Relaxed structures from a DFT study of GeH4 adsorbed on 4H-SiC(0001), with one OH on each top Si atom

They can include metastable forms and reference structures, such as a clean host or a free molecule. Learned potentials proposed many of the starting structures, and made any amorphous part.

A slab (C48GeH28O12Si48), relaxed in r2SCAN+rVV10 with the first 36 atoms held:
137
Lattice="10.6518 0 0 -5.3259 9.2248 0 0 0 28" pbc="T T F"
H 0 0 5
H 5.326 0 5
H 2.663 1.538 5
H 7.989 1.538 5
H 0 3.075 5
H 5.326 3.075 5
H -2.663 4.613 5
H 2.663 4.613 5
H 0 6.15 5
H 5.326 6.15 5
H -2.663 7.688 5
H 2.663 7.688 5
C 0 0 6.098
C 5.326 0 6.098
C 2.663 1.537 6.098
C 7.989 1.537 6.098
C 0 3.075 6.098
C 5.326 3.075 6.098
C -2.663 4.612 6.098
C 2.663 4.612 6.098
C 0 6.15 6.098
C 5.326 6.15 6.098
C -2.663 7.687 6.098
C 2.663 7.687 6.098
Si 3.551 0 6.729
Si 8.877 0 6.729
Si 0.888 1.537 6.729
Si 6.213 1.537 6.729
Si -1.775 3.075 6.729
Si 3.551 3.075 6.729
Si 0.888 4.612 6.729
Si 6.213 4.612 6.729
Si -1.775 6.15 6.729
Si 3.551 6.15 6.729
Si -4.438 7.687 6.729
Si 0.888 7.687 6.729
C 3.551 0.001 8.617
C 8.877 0.001 8.617
C 0.888 1.536 8.617
C 6.214 1.536 8.617
C -1.775 3.076 8.617
C 3.551 3.076 8.617
C 0.888 4.611 8.617
C 6.214 4.611 8.617
C -1.775 6.151 8.617
C 3.551 6.151 8.617
C -4.438 7.686 8.617
C 0.888 7.686 8.617
Si 2.663 1.539 9.246
Si 7.989 1.539 9.246
Si 0 3.073 9.246
Si 5.326 3.073 9.246
Si -2.663 4.614 9.246
Si 2.663 4.614 9.246
Si 0 6.148 9.246
Si 5.326 6.148 9.246
Si -2.663 7.689 9.246
Si 2.663 7.689 9.246
Si -5.326 9.223 9.246
Si 0 9.223 9.246
C 2.663 1.542 11.129
C 7.989 1.542 11.129
C 0 3.07 11.13
C 5.326 3.07 11.129
C -2.663 4.617 11.129
C 2.664 4.617 11.129
C 0 6.145 11.129
C 5.326 6.145 11.13
C -2.663 7.692 11.13
C 2.663 7.691 11.129
C 0 9.22 11.129
C 5.326 9.22 11.13
Si 1.776 0.006 11.765
Si 7.101 0.006 11.763
Si 4.439 1.531 11.764
Si 9.765 1.531 11.764
Si 1.776 3.081 11.764
Si 7.102 3.082 11.763
Si -0.887 4.606 11.764
Si 4.439 4.606 11.764
Si -3.55 6.156 11.765
Si 1.776 6.156 11.764
Si -0.887 7.681 11.764
Si 4.439 7.681 11.764
C 1.781 0.017 13.656
C 7.107 0.016 13.654
C 4.444 1.52 13.656
C 9.77 1.52 13.657
C 1.782 3.092 13.655
C 7.107 3.092 13.654
C -0.882 4.595 13.656
C 4.444 4.595 13.656
C -3.545 6.167 13.657
C 1.781 6.166 13.655
C -0.882 7.67 13.656
C 4.444 7.67 13.656
Si 2.676 1.557 14.265
Si 8 1.557 14.261
Si 0.013 3.056 14.265
Si 5.339 3.055 14.264
Si -2.65 4.632 14.265
Si 2.676 4.632 14.265
Si 0.013 6.13 14.265
Si 5.339 6.13 14.266
Si -2.65 7.707 14.265
Si 2.675 7.707 14.264
Si -5.313 9.205 14.266
Si 0.013 9.205 14.265
O 2.78 1.634 15.914
O 8.091 1.635 15.911
O 0.125 2.984 15.912
O 5.445 2.978 15.913
O -2.546 4.706 15.914
O 2.78 4.709 15.913
O 0.115 6.054 15.914
O 5.441 6.054 15.914
O -2.547 7.784 15.914
O 2.778 7.781 15.911
O -5.208 9.131 15.915
O 0.117 9.129 15.914
H 1.982 2.003 16.325
H 7.291 2.013 16.311
H -0.67 2.628 16.339
H 4.649 2.609 16.327
H 1.981 5.074 16.325
H 7.307 5.071 16.326
H -0.683 5.686 16.325
H 4.642 5.69 16.326
H -3.345 8.153 16.325
H 1.982 8.151 16.326
H -0.681 8.761 16.326
H 4.65 8.763 16.333
H 3.555 8.931 18.429
H -0.947 2.051 18.541
H 7.272 1.571 18.761
Ge 8.673 1.068 19.072
H 8.838 0.94 20.58

A slab (C48GeH28O12Si48), relaxed in r2SCAN+rVV10 with the first 36 atoms held:
137
Lattice="10.6518 0 0 -5.3259 9.2248 0 0 0 28" pbc="T T F"
H 0 0 5
H 5.326 0 5
H 2.663 1.538 5
H 7.989 1.538 5
H 0 3.075 5
H 5.326 3.075 5
H -2.663 4.613 5
H 2.663 4.613 5
H 0 6.15 5
H 5.326 6.15 5
H -2.663 7.688 5
H 2.663 7.688 5
C 0 0 6.098
C 5.326 0 6.098
C 2.663 1.537 6.098
C 7.989 1.537 6.098
C 0 3.075 6.098
C 5.326 3.075 6.098
C -2.663 4.612 6.098
C 2.663 4.612 6.098
C 0 6.15 6.098
C 5.326 6.15 6.098
C -2.663 7.687 6.098
C 2.663 7.687 6.098
Si 3.551 0 6.729
Si 8.877 0 6.729
Si 0.888 1.537 6.729
Si 6.213 1.537 6.729
Si -1.775 3.075 6.729
Si 3.551 3.075 6.729
Si 0.888 4.612 6.729
Si 6.213 4.612 6.729
Si -1.775 6.15 6.729
Si 3.551 6.15 6.729
Si -4.438 7.687 6.729
Si 0.888 7.687 6.729
C 3.551 0.001 8.617
C 8.877 0.001 8.617
C 0.888 1.536 8.617
C 6.214 1.536 8.617
C -1.775 3.076 8.617
C 3.551 3.076 8.617
C 0.888 4.611 8.617
C 6.214 4.611 8.617
C -1.775 6.151 8.617
C 3.551 6.151 8.617
C -4.438 7.686 8.617
C 0.888 7.686 8.617
Si 2.663 1.539 9.247
Si 7.989 1.539 9.246
Si 0 3.073 9.247
Si 5.326 3.073 9.246
Si -2.663 4.614 9.246
Si 2.663 4.614 9.247
Si 0 6.148 9.247
Si 5.326 6.148 9.246
Si -2.663 7.689 9.246
Si 2.663 7.689 9.246
Si -5.326 9.223 9.247
Si 0 9.223 9.247
C 2.663 1.542 11.13
C 7.989 1.542 11.13
C 0 3.07 11.13
C 5.326 3.07 11.13
C -2.663 4.617 11.13
C 2.663 4.617 11.13
C 0 6.145 11.13
C 5.326 6.145 11.13
C -2.663 7.692 11.13
C 2.663 7.692 11.13
C 0 9.22 11.13
C 5.326 9.22 11.13
Si 1.776 0.006 11.765
Si 7.101 0.006 11.765
Si 4.439 1.531 11.765
Si 9.764 1.531 11.765
Si 1.775 3.081 11.766
Si 7.101 3.081 11.764
Si -0.887 4.606 11.765
Si 4.439 4.606 11.765
Si -3.551 6.157 11.764
Si 1.776 6.156 11.765
Si -0.887 7.681 11.765
Si 4.439 7.681 11.765
C 1.781 0.017 13.658
C 7.106 0.017 13.656
C 4.444 1.52 13.657
C 9.77 1.52 13.657
C 1.781 3.092 13.658
C 7.107 3.091 13.655
C -0.882 4.595 13.658
C 4.444 4.595 13.657
C -3.545 6.167 13.655
C 1.781 6.167 13.656
C -0.882 7.67 13.657
C 4.444 7.67 13.657
Si 2.675 1.557 14.267
Si 8.001 1.557 14.265
Si 0.012 3.055 14.267
Si 5.339 3.055 14.266
Si -2.652 4.632 14.262
Si 2.675 4.632 14.267
Si 0.013 6.131 14.265
Si 5.338 6.13 14.265
Si -2.651 7.707 14.266
Si 2.675 7.707 14.266
Si -5.314 9.205 14.267
Si 0.012 9.205 14.266
O 2.779 1.633 15.915
O 8.104 1.632 15.913
O 0.116 2.98 15.916
O 5.443 2.98 15.915
O -2.562 4.71 15.912
O 2.779 4.709 15.915
O 0.126 6.06 15.913
O 5.445 6.054 15.914
O -2.546 7.78 15.915
O 2.779 7.784 15.914
O -5.211 9.13 15.915
O 0.115 9.129 15.915
H 1.981 2.002 16.327
H 7.309 2.003 16.328
H -0.679 2.608 16.331
H 4.645 2.611 16.327
H 1.982 5.078 16.326
H 7.29 5.088 16.311
H -0.668 5.702 16.341
H 4.649 5.684 16.328
H -3.345 8.144 16.329
H 1.98 8.148 16.326
H -0.683 8.76 16.325
H 4.642 8.764 16.326
H 8.688 2.824 18.455
H -0.813 5.027 18.509
H 7.366 4.91 18.77
Ge -1.968 4.213 19.073
H -1.799 4.093 20.581

A slab (C48GeH28O12Si48), relaxed in r2SCAN+rVV10 with the first 36 atoms held:
137
Lattice="10.6518 0 0 -5.3259 9.2248 0 0 0 28" pbc="T T F"
H 0 0 5
H 5.326 0 5
H 2.663 1.538 5
H 7.989 1.538 5
H 0 3.075 5
H 5.326 3.075 5
H -2.663 4.613 5
H 2.663 4.613 5
H 0 6.15 5
H 5.326 6.15 5
H -2.663 7.688 5
H 2.663 7.688 5
C 0 0 6.098
C 5.326 0 6.098
C 2.663 1.537 6.098
C 7.989 1.537 6.098
C 0 3.075 6.098
C 5.326 3.075 6.098
C -2.663 4.612 6.098
C 2.663 4.612 6.098
C 0 6.15 6.098
C 5.326 6.15 6.098
C -2.663 7.687 6.098
C 2.663 7.687 6.098
Si 3.551 0 6.729
Si 8.877 0 6.729
Si 0.888 1.537 6.729
Si 6.213 1.537 6.729
Si -1.775 3.075 6.729
Si 3.551 3.075 6.729
Si 0.888 4.612 6.729
Si 6.213 4.612 6.729
Si -1.775 6.15 6.729
Si 3.551 6.15 6.729
Si -4.438 7.687 6.729
Si 0.888 7.687 6.729
C 3.551 0.001 8.617
C 8.877 0.001 8.617
C 0.888 1.536 8.617
C 6.214 1.536 8.617
C -1.775 3.076 8.617
C 3.551 3.076 8.617
C 0.888 4.611 8.617
C 6.214 4.611 8.617
C -1.775 6.151 8.617
C 3.551 6.151 8.617
C -4.438 7.686 8.617
C 0.888 7.686 8.617
Si 2.663 1.539 9.246
Si 7.989 1.539 9.246
Si 0 3.073 9.246
Si 5.326 3.073 9.246
Si -2.663 4.614 9.246
Si 2.663 4.614 9.246
Si 0 6.148 9.246
Si 5.326 6.148 9.246
Si -2.663 7.689 9.246
Si 2.663 7.689 9.246
Si -5.326 9.223 9.246
Si 0 9.223 9.246
C 2.663 1.542 11.129
C 7.989 1.542 11.13
C 0 3.07 11.13
C 5.326 3.07 11.129
C -2.663 4.617 11.13
C 2.663 4.617 11.13
C 0.001 6.145 11.129
C 5.326 6.145 11.13
C -2.663 7.692 11.129
C 2.663 7.692 11.13
C 0 9.22 11.129
C 5.326 9.22 11.13
Si 1.776 0.006 11.764
Si 7.102 0.006 11.764
Si 4.438 1.531 11.763
Si 9.765 1.531 11.764
Si 1.776 3.081 11.764
Si 7.102 3.081 11.765
Si -0.887 4.606 11.765
Si 4.439 4.606 11.765
Si -3.55 6.156 11.765
Si 1.776 6.156 11.765
Si -0.887 7.68 11.763
Si 4.439 7.681 11.765
C 1.781 0.017 13.656
C 7.107 0.017 13.657
C 4.444 1.521 13.654
C 9.77 1.52 13.656
C 1.781 3.092 13.656
C 7.107 3.091 13.657
C -0.882 4.595 13.657
C 4.444 4.595 13.656
C -3.545 6.167 13.657
C 1.781 6.167 13.656
C -0.882 7.669 13.654
C 4.444 7.67 13.657
Si 2.675 1.557 14.265
Si 8.002 1.557 14.266
Si 0.013 3.055 14.266
Si 5.338 3.055 14.265
Si -2.65 4.632 14.266
Si 2.675 4.632 14.266
Si 0.013 6.13 14.265
Si 5.338 6.13 14.266
Si -2.65 7.707 14.265
Si 2.675 7.707 14.266
Si -5.313 9.205 14.266
Si 0.012 9.205 14.26
O 2.78 1.632 15.913
O 8.11 1.629 15.913
O 0.116 2.978 15.914
O 5.441 2.978 15.913
O -2.547 4.707 15.914
O 2.778 4.707 15.914
O 0.116 6.056 15.914
O 5.443 6.052 15.914
O -2.543 7.785 15.913
O 2.783 7.779 15.915
O -5.208 9.128 15.914
O 0.103 9.127 15.909
H 1.982 1.998 16.327
H 7.316 1.994 16.335
H -0.682 2.609 16.325
H 4.644 2.61 16.327
H 1.98 5.075 16.326
H 7.306 5.07 16.327
H -0.681 5.689 16.326
H 4.644 5.686 16.326
H 1.985 8.133 16.337
H -3.338 8.155 16.327
H -0.696 8.748 16.308
H 4.645 8.763 16.327
H 6.516 1.76 18.489
H 4.357 0.54 18.606
H 1.175 8.503 18.665
Ge 5.799 0.56 19.087
H 5.825 0.668 20.605

A slab (C48GeH28O12Si48), relaxed in r2SCAN+rVV10 with the first 36 atoms held:
137
Lattice="10.6518 0 0 -5.3259 9.2248 0 0 0 28" pbc="T T F"
H 0 0 5
H 5.326 0 5
H 2.663 1.538 5
H 7.989 1.538 5
H 0 3.075 5
H 5.326 3.075 5
H -2.663 4.613 5
H 2.663 4.613 5
H 0 6.15 5
H 5.326 6.15 5
H -2.663 7.688 5
H 2.663 7.688 5
C 0 0 6.098
C 5.326 0 6.098
C 2.663 1.537 6.098
C 7.989 1.537 6.098
C 0 3.075 6.098
C 5.326 3.075 6.098
C -2.663 4.612 6.098
C 2.663 4.612 6.098
C 0 6.15 6.098
C 5.326 6.15 6.098
C -2.663 7.687 6.098
C 2.663 7.687 6.098
Si 3.551 0 6.729
Si 8.877 0 6.729
Si 0.888 1.537 6.729
Si 6.213 1.537 6.729
Si -1.775 3.075 6.729
Si 3.551 3.075 6.729
Si 0.888 4.612 6.729
Si 6.213 4.612 6.729
Si -1.775 6.15 6.729
Si 3.551 6.15 6.729
Si -4.438 7.687 6.729
Si 0.888 7.687 6.729
C 3.551 0.001 8.617
C 8.877 0.001 8.617
C 0.888 1.536 8.617
C 6.214 1.536 8.617
C -1.775 3.076 8.617
C 3.551 3.076 8.617
C 0.888 4.611 8.617
C 6.214 4.611 8.617
C -1.775 6.151 8.617
C 3.551 6.151 8.617
C -4.438 7.686 8.617
C 0.888 7.686 8.617
Si 2.663 1.539 9.246
Si 7.989 1.539 9.246
Si 0 3.073 9.246
Si 5.326 3.073 9.246
Si -2.663 4.614 9.246
Si 2.663 4.614 9.246
Si 0 6.148 9.246
Si 5.326 6.148 9.246
Si -2.663 7.689 9.246
Si 2.663 7.689 9.247
Si -5.325 9.223 9.247
Si 0 9.223 9.246
C 2.664 1.542 11.129
C 7.989 1.542 11.129
C 0.001 3.07 11.13
C 5.326 3.07 11.129
C -2.662 4.617 11.129
C 2.664 4.617 11.13
C 0.001 6.145 11.13
C 5.326 6.146 11.13
C -2.662 7.692 11.13
C 2.664 7.692 11.13
C 0.001 9.22 11.13
C 5.326 9.22 11.13
Si 1.776 0.007 11.765
Si 7.102 0.006 11.765
Si 4.439 1.531 11.764
Si 9.765 1.531 11.765
Si 1.776 3.082 11.764
Si 7.102 3.081 11.764
Si -0.887 4.606 11.765
Si 4.439 4.606 11.764
Si -3.55 6.157 11.764
Si 1.776 6.156 11.765
Si -0.887 7.681 11.765
Si 4.439 7.681 11.765
C 1.781 0.017 13.657
C 7.107 0.017 13.656
C 4.444 1.52 13.656
C 9.77 1.521 13.657
C 1.782 3.092 13.655
C 7.107 3.092 13.655
C -0.881 4.595 13.657
C 4.445 4.595 13.656
C -3.545 6.167 13.655
C 1.781 6.167 13.658
C -0.882 7.67 13.657
C 4.444 7.67 13.657
Si 2.676 1.557 14.265
Si 8.001 1.557 14.265
Si 0.014 3.055 14.265
Si 5.338 3.055 14.265
Si -2.651 4.632 14.261
Si 2.676 4.632 14.266
Si 0.013 6.13 14.267
Si 5.339 6.13 14.265
Si -2.65 7.707 14.265
Si 2.676 7.707 14.267
Si -5.313 9.206 14.266
Si 0.013 9.205 14.266
O 2.779 1.634 15.914
O 8.102 1.634 15.913
O 0.127 2.981 15.913
O 5.441 2.978 15.913
O -2.555 4.709 15.91
O 2.781 4.708 15.914
O 0.118 6.056 15.916
O 5.446 6.051 15.914
O -2.547 7.782 15.914
O 2.78 7.785 15.915
O -5.21 9.13 15.915
O 0.115 9.13 15.914
H 1.981 2.003 16.324
H 7.305 2.002 16.326
H -0.664 2.613 16.337
H 4.643 2.612 16.325
H 1.982 5.073 16.327
H 7.297 5.086 16.313
H -0.681 5.698 16.334
H 4.649 5.682 16.327
H -3.345 8.148 16.326
H 1.982 8.153 16.326
H -0.684 8.764 16.325
H 4.642 8.767 16.327
H -1.317 2.722 18.496
H 6.995 3.562 18.471
H -1.764 5.157 18.732
Ge 8.381 3.761 19.065
H 8.313 3.596 20.576
